Relaxed structures: I4mm BaSrTi2O6(100) [perovskite (110)] on P-4m2 AlInAs2(112) [zincblende (110)]

1 cell of BaSrTi2O6(100) on 1 of AlInAs2(112), with [010] along [1-10]; the film is strained by +5.0% and +4.8% in the plane and −1.9% along its normal. The learned potential PET-MAD placed the film on the substrate, for up to three pairs of terminations. DFT then relaxed up to 6 Å on each side of the interface, with the rest of the substrate held and the rest of the film rigid, and the same atoms of each slab alone.

The interface (11 Al, 22 As, 7 Ba, 11 In, 42 O, 7 Sr and 14 Ti atoms), relaxed in r2SCAN+rVV10:
114
Lattice="5.8546 0 0 0 8.3105 0 0 0 56" pbc="T T F"
As 4.309 1.824 7.199
As 4.106 6.201 7.373
In 5.434 4.046 7.961
Al 5.421 8.14 8.006
In 2.947 1.926 9.477
Al 2.928 6.101 9.53
As 1.459 8.08 9.524
As 1.482 4.103 9.717
As 4.375 6.022 11.565
As 4.35 2.053 11.733
Al 5.842 4.028 11.695
In 5.83 8.201 11.7
Al 2.927 1.97 13.748
As 1.464 3.958 13.659
In 2.927 6.125 13.748
As 1.464 8.292 13.837
As 4.391 1.895 15.737
In 0 4.063 15.826
Al 0 8.218 15.826
As 4.391 6.23 15.915
As 1.464 8.144 17.814
In 2.927 2.001 17.903
Al 2.927 6.156 17.903
As 1.464 4.168 17.992
As 4.391 6.081 19.892
Al 0 4.093 19.981
In 0 8.249 19.981
As 4.391 2.106 20.07
As 1.464 4.019 21.969
As 1.464 0.043 22.148
Al 2.927 2.031 22.058
In 2.927 6.187 22.058
As 4.379 1.951 24.047
In 5.848 4.118 24.144
Al 0.002 8.28 24.13
As 4.395 6.293 24.227
As 1.505 8.195 26.092
In 2.94 2.09 26.243
As 1.471 4.255 26.297
Al 2.967 6.201 26.254
In 5.676 8.245 28.058
Al 5.813 4.201 28.238
As 4.404 2.199 28.378
As 4.194 6.094 28.375
O 0.797 4.14 29.834
O 0.96 8.211 29.959
Ba 2.449 1.892 30.924
Sr 2.345 6.033 30.968
Ti 5.645 8.014 31.33
Ti 5.588 3.884 31.352
O 5.604 6.221 31.372
O 5.451 2.09 31.481
O 3.787 8.142 32.244
O 3.833 4.207 32.261
O 1.065 4.077 32.582
O 1.008 8.269 32.676
O 2.648 2.099 33.795
Ti 2.743 3.907 33.815
Ti 2.74 8.035 33.813
Ba 5.592 6.056 33.948
O 2.598 6.227 33.924
Sr 5.712 1.854 33.979
O 4.079 4.08 35.145
O 4.118 8.263 35.104
O 1.168 4.054 35.263
O 1.167 8.274 35.286
Ba 2.731 1.894 36.608
O 5.585 2.075 36.595
Ti 5.736 3.899 36.615
Sr 2.766 5.985 36.612
O 5.596 6.237 36.601
Ti 5.732 8.062 36.615
O 1.155 4.071 37.948
O 4.072 4.103 37.96
O 4.093 8.228 37.978
O 1.137 8.263 37.963
Sr 5.694 1.83 39.348
O 2.669 2.082 39.337
Ba 5.659 6.05 39.344
O 2.658 6.231 39.331
Ti 2.804 3.906 39.352
Ti 2.809 8.054 39.351
O 1.166 4.073 40.714
O 4.064 4.108 40.699
O 4.083 8.227 40.684
O 1.145 8.258 40.696
Ba 2.731 1.894 42.08
O 5.585 2.075 42.068
Ti 5.736 3.899 42.088
Sr 2.766 5.985 42.085
O 5.596 6.237 42.074
Ti 5.732 8.062 42.088
O 1.155 4.071 43.42
O 4.072 4.103 43.432
O 4.093 8.228 43.45
O 1.137 8.263 43.435
Ba 5.649 6.021 44.749
Ti 2.809 3.854 44.848
O 2.669 6.305 44.783
Ti 2.811 8.105 44.792
Sr 5.791 1.899 44.917
O 2.661 1.993 44.87
O 1.183 4.128 45.973
O 4.282 8.206 46.075
O 3.929 4.123 46.237
O 1.414 8.171 46.591
O 5.645 2.273 47.479
Ti 0.239 4.042 47.529
O 5.513 6.025 47.522
Sr 2.817 6.057 47.467
Ti 5.495 7.895 47.462
Ba 2.921 1.894 47.784
O 1.623 4.181 48.599
O 4.419 8.237 48.773

The strained slab of I4mm BaSrTi2O6(100) [perovskite (110)] alone (7 Ba, 42 O, 7 Sr and 14 Ti atoms), relaxed in r2SCAN+rVV10:
70
Lattice="5.8546 0 0 0 8.3105 0 0 0 32" pbc="T T F"
O 4.417 4.111 6.643
O 1.703 8.073 6.741
Ba 2.849 1.984 7.605
Sr 3.046 6.078 7.711
O 5.779 1.924 7.801
O 5.537 6.438 7.806
Ti 0.293 8.15 7.774
Ti 5.578 3.802 7.899
O 1.535 4.195 8.716
O 3.966 0.023 9.048
O 4.403 3.926 9.309
O 1.175 8.248 9.362
Sr 5.699 1.763 10.538
O 2.625 2.134 10.455
Ti 2.788 3.927 10.496
Ba 5.741 6.101 10.463
O 2.79 6.2 10.462
Ti 2.858 8.059 10.455
O 1.141 4.076 11.773
O 4.2 8.291 11.803
O 4.011 4.108 11.904
O 1.236 8.242 11.93
Ba 2.767 1.898 13.219
O 5.62 2.079 13.207
Ti 5.772 3.903 13.226
Sr 2.802 5.989 13.224
O 5.632 6.241 13.213
Ti 5.768 8.066 13.227
O 1.191 4.075 14.559
O 4.108 4.106 14.571
O 4.129 8.232 14.589
O 1.172 8.267 14.574
O 2.704 2.086 15.949
O 2.693 6.235 15.943
Sr 5.729 1.834 15.96
Ti 2.84 3.91 15.963
Ba 5.694 6.054 15.955
Ti 2.845 8.058 15.963
O 1.202 4.077 17.325
O 4.1 4.112 17.311
O 4.118 8.231 17.296
O 1.18 8.262 17.307
Ba 2.767 1.898 18.691
O 5.62 2.079 18.679
Ti 5.772 3.903 18.699
Sr 2.802 5.989 18.696
O 5.632 6.241 18.685
Ti 5.768 8.066 18.699
O 1.191 4.075 20.032
O 4.108 4.106 20.044
O 1.172 8.267 20.047
O 4.129 8.232 20.061
Ba 5.684 6.025 21.36
O 2.705 6.309 21.395
Ti 2.847 8.109 21.403
Sr 5.827 1.903 21.529
O 2.696 1.997 21.481
Ti 2.845 3.858 21.459
O 1.218 4.132 22.584
O 4.318 8.21 22.686
O 3.965 4.127 22.848
O 1.449 8.175 23.202
O 5.68 2.277 24.09
Ti 0.275 4.046 24.141
O 5.549 6.029 24.134
Sr 2.853 6.061 24.078
Ti 5.53 7.899 24.073
Ba 2.957 1.898 24.395
O 1.659 4.185 25.21
O 4.454 8.241 25.384
